Relaxed crystal structures

K2SrP4O12 (I-4), relaxed in PBE:
{"group": "I-4", "cell": {"a": 7.609, "c": 10.359}, "sites": [["K", "4e", 0, 0, 0.1768], ["Sr", "2c", 0, 0.5, 0.25], ["P", "8g", 0.1628, 0.2136, 0.5305], ["O", "8g", 0.0464, 0.8055, 0.5658], ["O", "8g", 0.1243, 0.6961, 0.0475], ["O", "8g", 0.186, 0.7458, 0.3423]]}

Sr3(PO4)2 (R-3m), relaxed in PBE:
{"group": "R-3m", "cell": {"a": 5.457, "c": 20.022}, "sites": [["Sr", "3a", 0, 0, 0], ["Sr", "6c", 0, 0, 0.2077], ["P", "6c", 0, 0, 0.4064], ["O", "6c", 0, 0, 0.3293], ["O", "18h", -0.1559, 0.1559, 0.4328]]}

SrRu2P2 (I4/mmm), relaxed in PBE:
{"group": "I4/mmm", "cell": {"a": 4.054, "c": 11.315}, "sites": [["Sr", "2a", 0, 0, 0], ["Ru", "4d", 0, 0.5, 0.25], ["P", "4e", 0, 0, 0.351]]}

SrOs2P2 (I4/mmm), relaxed in PBE:
{"group": "I4/mmm", "cell": {"a": 4.079, "c": 11.36}, "sites": [["Sr", "2a", 0, 0, 0], ["Os", "4d", 0, 0.5, 0.25], ["P", "4e", 0, 0, 0.3517]]}

SrTc2P2 (I4/mmm), relaxed in PBE:
{"group": "I4/mmm", "cell": {"a": 4.142, "c": 10.924}, "sites": [["Sr", "2a", 0, 0, 0], ["Tc", "4d", 0, 0.5, 0.25], ["P", "4e", 0, 0, 0.3523]]}

SrFe2P2 (I4/mmm), relaxed in PBE:
{"group": "I4/mmm", "cell": {"a": 3.809, "c": 11.408}, "sites": [["Sr", "2a", 0, 0, 0], ["Fe", "4d", 0, 0.5, 0.25], ["P", "4e", 0, 0, 0.346]]}

Sr4P2O (I4/mmm), relaxed in PBE:
{"group": "I4/mmm", "cell": {"a": 4.824, "c": 16.033}, "sites": [["Sr", "4c", 0, 0.5, 0], ["Sr", "4e", 0, 0, 0.1759], ["P", "4e", 0, 0, 0.3649], ["O", "2a", 0, 0, 0]]}

SrRuP (P213), relaxed in PBE:
{"group": "P2_13", "cell": {"a": 6.382}, "sites": [["Sr", "4a", 0.1228, 0.1228, 0.1228], ["Ru", "4a", 0.4041, 0.4041, 0.4041], ["P", "4a", 0.8397, 0.8397, 0.8397]]}
